Relaxed structures: amorphous In40Sn29Ge19Zn12 oxide

A learned potential made each cell by melting and quenching, and DFT then relaxed it at 0 K.

A cell of the glass, with its volume free (Ge7In14O61Sn11Zn4), relaxed in r2SCAN+rVV10:
97
Lattice="10.7853 0 0 0 10.7853 0 0 0 10.7853" pbc="T T T"
Ge 3.072 1.374 0.338
Sn 9.337 5.23 0.263
In 6.143 9.984 0.414
O 8.753 3.219 0.477
O 2.58 5.96 0.581
O 10.421 6.944 0.685
O 2.968 3.04 0.869
O 4.483 8.386 0.881
O 4.522 0.567 1.015
In 6.205 6.794 0.989
O 1.954 0.258 1.129
O 7.674 0.54 1.185
In 10.666 10.681 1.371
O 0.045 4.377 1.468
O 5.137 5.143 1.604
O 7.9 5.681 1.56
O 6.175 2.613 1.814
Zn 9.988 2.785 1.96
In 3.559 9.912 2.198
Sn 1.674 5.272 2.26
Ge 10.259 7.631 2.347
O 8.645 8.2 2.629
O 0.466 9.089 2.624
O 5.868 9.832 2.71
In 6.821 4.405 2.793
Sn 6.66 0.98 2.931
O 10.131 1.186 2.862
O 0.386 6.441 3.316
O 6.128 7.089 3.261
O 3.001 8.451 3.541
O 1.62 3.773 3.606
O 3.258 5.729 3.556
O 7.875 2.494 3.839
O 2.892 0.285 3.853
Sn 7.247 8.653 3.985
O 8.701 5.048 4.078
Sn 4.368 7.23 4.199
O 7.838 10.553 4.192
O 5.478 1.532 4.52
O 5.54 4.324 4.51
In 1.456 9.605 4.528
Sn 9.269 1.113 4.758
In 3.417 4.046 4.809
In 0.061 4.453 4.833
O 10.402 10.309 5.333
O 10.58 2.451 5.388
O 5.523 8.614 5.367
Sn 3.944 0.69 5.496
O 8.306 7.681 5.545
Sn 6.679 3.004 5.567
Ge 8.571 5.885 5.619
O 1.092 8.027 5.911
O 3.084 2.439 6.064
O 1.94 5.043 6.161
O 3.81 6.985 6.17
O 7.9 1.553 6.269
O 10.172 5.742 6.302
Zn 1.225 1.645 6.432
O 2.263 10.678 6.404
O 7.651 4.631 6.493
Ge 2.068 6.77 6.634
In 10.026 8.851 6.755
Ge 5.317 8.11 7.134
O 4.862 0.411 7.218
O 5.53 3.189 7.185
O 6.25 6.647 7.636
In 6.948 0.498 7.803
O 6.748 9.103 7.764
O 0.744 2.63 7.983
O 8.974 10.537 8.039
Zn 4.018 2.392 8.094
O 1.678 6.659 8.342
O 4.086 8.528 8.319
O 0.655 9.751 8.322
In 1.433 4.544 8.369
In 6.63 4.514 8.375
O 9.571 7.715 8.41
In 2.739 10.06 8.424
O 7.808 2.566 8.833
Sn 7.657 7.602 8.831
In 9.803 2.759 9.049
O 3.307 4.032 8.981
Ge 10.158 10.466 9.309
O 3.085 1.114 9.37
O 10.442 4.706 9.463
O 7.831 5.748 9.642
O 6.226 0.636 9.724
Zn 0.383 7.808 9.732
O 5.728 3.566 10.037
O 4.719 6.348 9.981
O 2.179 8.588 10.203
O 10.431 1.143 10.257
Ge 3.444 7.451 10.51
O 7.103 8.269 10.621
O 10.015 9.375 10.668
Sn 7.04 2.196 10.771
Sn 4.112 4.48 10.784

A cell of the glass, with its volume free (Ge7In16O65Sn11Zn5), relaxed in r2SCAN+rVV10:
104
Lattice="11.0353 0 0 0 11.0353 0 0 0 11.0353" pbc="T T T"
In 8.074 6.39 0.058
In 9.648 3.777 0.188
O 3.877 4.187 0.507
Ge 7.894 0.51 0.695
O 6.01 5.906 0.656
In 3.113 8.029 0.715
O 3.974 10.209 0.863
O 0.477 3.871 0.991
Sn 2.149 10.976 1.013
O 8.473 2.129 1.139
O 6.816 10.174 1.249
Zn 10.569 9.052 1.329
O 8.992 7.74 1.393
O 1.504 9.093 1.408
O 2.674 1.82 1.503
O 6.021 2.937 1.655
O 8.75 4.928 1.708
O 0.459 0.619 1.849
O 9.057 10.616 1.954
Sn 4.13 2.95 2.143
Zn 0.851 2.485 2.225
O 3.655 7.28 2.54
O 6.181 7.946 2.474
Sn 5.276 6.079 2.604
Sn 7.902 8.941 2.645
In 7.888 3.2 2.924
In 9.94 6.138 2.889
O 3.83 4.661 3.274
O 0.901 6.284 3.305
O 10.645 9.186 3.32
Sn 10.4 0.187 3.467
O 9.936 2.235 3.524
O 6.531 4.822 3.617
O 2.917 9.732 3.646
In 1.478 8.232 3.834
In 4.793 8.775 3.829
O 1.153 3.495 3.853
O 4.185 2.058 3.967
O 8.69 7.39 4.016
O 9.275 4.647 4.349
O 7.542 9.777 4.405
O 6.99 2.181 4.556
Sn 2.205 5.074 4.623
In 3.167 0.453 4.72
O 1.073 0.67 4.707
Ge 10.589 3.522 4.761
O 5.414 6.939 4.775
In 5.426 3.482 5.064
In 7.483 6.007 5.132
Zn 6.849 0.385 5.21
O 4.996 10.291 5.233
O 2.627 6.893 5.295
O 9.678 10.882 5.341
In 9.21 8.796 5.641
O 0.39 8.473 5.728
O 0.622 4.662 5.946
O 3.648 4.231 5.984
O 10.175 2.595 6.229
Sn 0.066 0.772 6.436
O 6.59 4.649 6.485
In 4.357 7.025 6.572
O 7.843 7.395 6.562
O 3.395 0.421 6.802
O 3.197 8.797 7.017
O 6.165 0.43 7.145
Ge 1.46 8.573 7.1
Ge 4.807 10.234 7.114
O 5.713 8.647 7.401
O 1.225 1.964 7.598
Sn 0.042 3.84 7.737
O 9.394 4.893 7.676
O 0.966 10.24 7.696
O 9.012 9.022 7.826
O 9.754 0.544 7.901
In 3.617 4.115 8.082
Ge 7.391 8.229 8.127
O 7.714 2.417 8.333
Sn 7.539 4.548 8.272
O 0.838 7.4 8.259
O 4.096 6.09 8.354
Sn 2.504 0.696 8.591
In 5.728 1.682 8.774
O 1.612 4.462 8.837
Ge 9.066 1.632 9.038
O 3.677 2.245 9.033
O 5.655 3.878 9.008
O 7.174 6.574 9.019
O 4.389 10.636 8.954
In 10.286 9.991 9.121
O 10.306 2.803 9.451
O 7.172 9.089 9.711
Zn 5.281 6.498 9.791
Ge 0.353 7.053 9.915
O 1.466 0.113 10.167
O 9.055 0.359 10.31
O 7.863 4.368 10.295
O 10.138 5.918 10.324
O 4.624 8.136 10.429
O 6.416 0.812 10.55
O 10.759 8.609 10.472
Sn 5.543 9.92 10.597
In 2.002 4.508 10.886
O 1.792 6.614 10.851
Zn 5.982 3.954 11.025

A cell of the glass, with its volume free (Ge7In14O61Sn11Zn4), relaxed in r2SCAN+rVV10:
97
Lattice="10.8156 0 0 0 10.8156 0 0 0 10.8156" pbc="T T T"
Ge 3.953 2.729 0.073
O 5.633 2.172 0.194
Ge 6.416 0.419 0.484
Sn 6.306 6.094 0.505
O 4.801 10.498 0.548
O 1.911 6.133 0.588
Sn 9.829 1.928 0.691
O 0.563 3.397 0.765
O 7.84 1.485 0.925
In 8.311 8.383 1.082
Sn 9.932 5.114 1.36
Zn 1.877 2.222 1.618
O 3.547 7.822 1.571
In 6.951 3.291 1.653
O 3.499 3.368 1.656
O 8.301 6.246 1.698
O 6.291 7.735 1.731
O 7.129 10.111 1.788
O 9.075 3.445 1.99
O 10.308 0.564 2.115
O 5.821 5.066 2.165
In 4.87 9.24 2.217
O 2.467 0.628 2.375
Sn 2.088 6.728 2.486
O 0.146 5.991 2.791
Zn 0.972 10.194 2.762
O 9.321 8.693 2.898
In 8.636 10.7 3.216
Zn 4.306 3.954 3.372
O 1.225 8.322 3.354
O 6.093 2.764 3.468
In 6.744 6.602 3.461
O 4.725 10.806 3.53
O 3.289 5.76 3.719
Ge 3.124 0.768 4.062
Sn 10.268 7.469 4.23
O 8.533 1.619 4.381
O 5.173 8.112 4.356
O 1.466 0.176 4.586
O 3.527 2.443 4.552
Ge 7.038 2.446 4.89
O 5.726 5.405 4.915
O 8.23 6.751 4.922
O 7.618 9.855 4.881
Zn 9.757 2.975 5.041
O 0.717 3.4 5.185
In 5.553 10.044 5.302
Sn 4.122 6.665 5.381
O 0.215 6.205 5.511
O 10.381 9.071 5.542
O 7.969 3.813 5.561
O 3.672 0.014 5.864
O 6.068 1.47 5.982
O 2.607 7.859 6.15
In 1.717 9.772 6.194
Sn 7.171 5.585 6.38
O 3.164 5.282 6.527
Sn 8.663 9.358 6.49
In 4.097 2.034 6.581
Ge 0.988 3.141 6.873
Sn 1.403 6.407 7.056
O 5.535 6.831 7.106
O 10.373 2.082 7.169
O 6.483 9.893 7.251
O 2.414 2.477 7.568
O 5.997 4.16 7.592
O 8.075 7.864 7.617
O 0.726 4.594 7.905
O 8.484 5.34 7.917
O 9.482 10.418 7.941
O 7.784 1.672 8.047
O 0.094 7.602 8.126
O 1.705 10.366 8.128
Ge 6.435 0.55 8.242
In 4.338 5.259 8.299
O 4.81 1.139 8.45
Ge 9.6 1.317 8.556
In 6.106 8.216 8.636
In 7.626 3.671 8.848
O 2.466 6.387 8.847
Sn 9.249 6.887 9.038
O 4.222 8.839 9.155
In 0.28 9.484 9.355
In 3.265 10.664 9.596
O 9.355 2.795 9.665
O 6.947 10.516 9.738
O 3.505 3.996 9.754
In 1.419 4.661 9.931
O 10.432 0.625 10.031
O 4.83 6.446 10.054
O 7.393 7.278 10.056
O 10.189 5.515 10.254
Sn 3.09 7.588 10.38
O 9.7 8.375 10.404
O 2.678 1.576 10.563
O 1.932 9.211 10.624
O 7.117 4.417 10.665

A cell of the glass, with its volume free (Ge7In16O63Sn10Zn5), relaxed in r2SCAN+rVV10:
101
Lattice="10.8807 0 0 0 10.8807 0 0 0 10.8807" pbc="T T T"
O 5.185 8.468 0.131
Ge 5.972 10.252 0.079
O 9.217 5.595 0.208
Sn 8.195 7.364 0.215
O 2.105 0.543 0.539
O 3.969 5.333 0.991
In 9.886 10.025 1.227
O 1.221 5.583 1.252
O 6.862 6.346 1.3
O 4.273 2.099 1.378
O 8.54 3.22 1.499
Sn 4.997 6.999 1.61
Sn 6.709 1.842 1.692
In 10.756 4.149 1.813
O 5.811 10.677 1.828
O 6.134 3.764 1.897
O 8.511 8.523 1.99
O 8.28 0.322 2.053
O 3.333 8.027 2.129
Zn 2.552 1.319 2.271
O 0.404 8.572 2.384
Sn 4.24 3.894 2.495
Zn 7.62 4.895 2.496
O 2.263 3.273 2.717
O 10.856 0.313 2.829
In 1.756 6.924 2.816
O 5.815 8.231 3.045
O 9.525 5.576 3.056
Zn 9.735 7.454 3.084
Sn 7.19 9.744 3.196
O 4.719 5.754 3.357
O 7.194 1.978 3.638
O 2.815 0.067 3.712
In 9.275 1.467 3.708
O 10.563 3.181 3.711
In 4.018 9.184 3.777
Sn 0.764 9.825 4.063
O 4.54 2.933 4.305
O 1.416 5.699 4.461
O 7.36 4.954 4.563
O 2.133 8.475 4.624
O 5.691 10.414 4.628
In 1.645 3.602 4.704
In 6.063 6.644 4.711
O 8.377 10.635 4.694
O 7.629 8.099 4.756
O 10.313 8.282 4.783
In 9.564 4.76 5.045
In 4.099 1.057 5.249
In 6.439 3.173 5.178
O 4.535 7.992 5.504
O 8.708 2.729 5.616
O 0.233 0.014 5.666
O 2.421 2.19 5.944
Ge 8.995 8.044 5.897
Sn 7.091 10.722 6.225
O 0.344 4.252 6.402
O 5.878 1.466 6.453
O 9.095 6.365 6.509
O 3.265 4.803 6.616
In 1.514 5.984 6.605
Zn 2.465 8.759 6.56
O 3.109 10.566 6.643
O 6.209 6.691 6.919
Sn 1.476 0.801 6.954
Ge 5.185 8.092 7.132
O 8.696 9.337 7.059
Ge 9.152 2.336 7.251
O 6.088 4.075 7.256
O 0.879 7.832 7.318
O 6.114 9.545 7.586
O 10.744 1.842 7.725
O 8.016 1.089 7.806
Ge 4.371 4.367 7.896
In 7.606 5.457 7.994
O 3.709 8.087 8.042
O 9.122 3.896 8.078
O 4.417 2.699 8.636
In 6.419 2.184 8.731
Zn 7.801 8.992 8.695
In 0.441 3.655 8.76
O 1.897 1.211 8.894
O 0.981 5.695 8.929
O 4.167 5.502 9.185
O 7.684 7.107 9.192
Sn 0.582 7.696 9.325
O 1.44 9.589 9.326
O 7.227 3.901 9.771
In 3.471 8.985 9.915
O 4.544 10.774 9.967
Ge 0.992 0.256 10.098
O 2.144 3.52 10.075
In 3.5 1.857 10.32
O 10.211 0.321 10.459
Sn 2.545 5.419 10.475
O 2.228 7.417 10.467
O 9.979 8.258 10.491
O 7.537 9.473 10.526
O 6.631 1.189 10.627
O 10.345 3.305 10.587
Ge 8.687 3.941 10.736

A cell of the glass, with its volume free (Ge7In14O61Sn11Zn4), relaxed in r2SCAN+rVV10:
97
Lattice="10.7199 0 0 0 10.7199 0 0 0 10.7199" pbc="T T T"
O 10.435 6.532 0.084
In 8.706 5.317 0.267
In 1.724 6.303 0.537
O 7.954 1.186 0.584
In 4.827 4.919 0.778
O 0.409 0.145 0.936
O 3.278 10.689 0.892
Ge 7.652 8.229 1.023
O 9.178 9.118 1.084
O 4.735 6.934 1.338
Ge 0.838 1.839 1.37
O 2.714 4.597 1.358
Sn 1.827 9.493 1.451
In 7.215 2.827 1.603
O 7.653 6.588 1.567
Zn 9.155 0.234 1.914
In 5.128 10.541 1.875
O 2.203 7.648 2.029
O 10.051 2.108 2.17
O 8.664 4.35 2.183
O 6.709 9.185 2.174
O 2.202 2.185 2.397
O 5.85 4.261 2.542
O 5.608 1.635 2.56
Ge 2.479 3.913 3.031
Sn 4.006 7.413 3.146
In 7.23 5.671 3.406
O 4.064 9.507 3.37
O 1.335 9.923 3.366
O 2.943 5.68 3.655
O 7.736 2.38 3.771
In 9.753 3.439 3.793
O 9.006 10.451 3.767
O 8.562 7.218 3.989
Zn 7.233 8.63 3.962
O 1.032 4.056 4.063
Sn 5.652 2.849 4.174
O 3.712 3.342 4.231
O 5.689 7.298 4.271
O 0.302 6.831 4.588
In 10.496 9.198 4.556
O 2.792 7.836 4.877
Sn 2.762 10.059 4.908
Ge 1.915 6.264 5.011
Sn 7.959 0.821 5.133
O 6.092 4.673 5.064
O 8.763 4.832 5.113
O 3.503 1.1 5.512
Ge 9.365 6.564 5.496
O 6.948 9.703 5.492
O 9.585 2.335 5.698
O 6.21 1.661 5.758
O 0.975 10.443 5.863
In 2.821 3.07 6.137
Zn 5.278 8.336 6.101
O 9.615 8.261 6.136
O 2.431 5.213 6.345
Ge 6.393 5.594 6.52
O 7.687 6.794 6.561
O 3.708 9.447 6.644
O 8.998 0.027 6.667
O 10.249 5.597 6.86
O 5.027 6.544 7.009
Sn 10.702 1.052 7.121
In 4.87 0.687 7.16
Sn 9.084 3.883 7.15
O 1.31 2.564 7.4
Sn 8.136 8.99 7.36
O 4.323 2.85 7.643
O 7.078 4.291 7.589
O 1.49 7.546 7.677
O 6.168 9.227 7.8
In 3.259 6.082 8.112
O 9.62 2.334 8.337
Sn 2.309 9.269 8.372
O 0.667 10.506 8.563
O 3.502 0.172 8.735
O 6.451 1.564 8.656
Sn 10.706 6.489 8.658
O 9.426 8.011 8.672
Sn 5.724 3.474 8.996
Zn 0.549 3.458 9.066
O 9.579 4.758 9.099
O 8.381 10.279 9.124
O 3.571 7.889 9.218
O 1.634 5.32 9.309
O 4.727 5.214 9.395
In 5.423 8.437 9.599
Ge 7.161 0.522 9.878
In 10.15 9.504 9.982
O 7.231 7.79 10.107
In 3.23 1.552 10.197
O 1.373 8.665 10.35
O 1.333 2.43 10.498
O 6.982 4.096 10.574
O 5.803 10.319 10.554
O 4.751 2.785 10.68

A cell of the glass, with its volume free (Ge7In14O60Sn10Zn5), relaxed in r2SCAN+rVV10:
96
Lattice="10.7102 0 0 0 10.7102 0 0 0 10.7102" pbc="T T T"
O 7.735 9.157 0.034
O 2.469 7.578 0.138
In 4.307 6.296 0.197
In 1.725 0.944 0.499
O 10.379 0.774 0.646
Sn 6.324 1.277 0.564
Zn 10.319 3.853 0.93
In 0.336 7.138 0.886
O 1.344 2.971 0.964
O 3.273 4.701 1.07
Sn 3.683 9.293 1.126
O 8.532 3.959 1.289
In 7.854 5.927 1.302
O 5.031 0.109 1.683
O 5.966 2.963 1.731
O 2.267 10.324 2.124
O 7.593 0.807 2.183
O 0.292 5.199 2.246
O 9.216 7.208 2.246
O 4.147 7.716 2.324
In 9.733 0.95 2.629
Zn 7.656 2.935 2.589
Sn 1.936 4.176 2.719
O 6.324 5.942 2.819
O 1.158 7.512 2.755
O 6.673 8.813 2.891
O 3.171 2.738 3.293
In 4.999 3.91 3.25
Ge 5.57 7.482 3.316
O 0.193 2.693 3.373
O 10.092 9.882 3.431
O 3.513 5.408 3.523
Sn 6.101 10.696 3.503
Zn 8.518 8.806 3.601
In 1.392 9.254 3.83
Sn 10.36 6.537 3.86
O 5.528 1.782 4.282
O 8.43 2.361 4.268
O 9.051 4.997 4.355
Ge 9.812 3.425 4.549
O 4.421 10.112 4.471
O 1.211 5.311 4.641
In 3.478 1.295 4.793
Ge 2.688 6.319 4.797
O 2.916 8.04 4.928
O 7.596 10.346 4.93
O 8.576 7.468 5.03
O 1.548 0.299 5.07
O 6.011 4.25 5.081
O 5.579 7.371 5.086
O 0.385 7.865 5.226
In 7.237 5.958 5.479
Zn 6.809 2.462 5.564
O 2.84 2.902 6.25
O 10.419 3.454 6.172
O 3.393 5.731 6.292
In 4.439 8.88 6.268
Ge 7.525 10.521 6.687
Ge 1.563 0.118 6.825
In 9.883 8.118 6.815
Ge 1.222 3.006 6.921
In 4.655 4.291 6.927
O 3.32 0.175 7.018
O 7.951 1.555 6.972
O 5.865 10.235 7.136
O 5.569 2.494 7.306
O 6.408 5.342 7.364
O 8.973 6.33 7.461
O 0.773 1.454 7.62
O 0.811 9.493 7.611
O 8.776 9.719 7.665
Zn 2.645 6.359 7.894
O 3.415 8.168 8.01
O 0.813 6.953 8.226
O 1.13 4.126 8.268
O 6.59 7.931 8.41
In 4.397 1.128 8.56
Sn 7.324 2.582 8.624
O 8.497 4.16 8.846
Sn 10.257 5.426 8.766
Sn 7.387 6.143 8.878
O 3.667 5.127 9.048
Sn 1.834 8.64 9.188
O 2.84 2.093 9.649
O 5.694 2.546 9.823
Ge 6.317 9.008 9.754
O 5.655 10.658 9.751
O 8.036 1.288 9.998
In 9.293 10.247 9.993
Sn 2.367 3.968 10.108
O 2.82 10.201 10.121
O 9.022 6.405 10.158
O 0.119 8.832 10.267
O 0.668 5.204 10.434
O 6.329 5.81 10.561
O 5.007 8.278 10.674
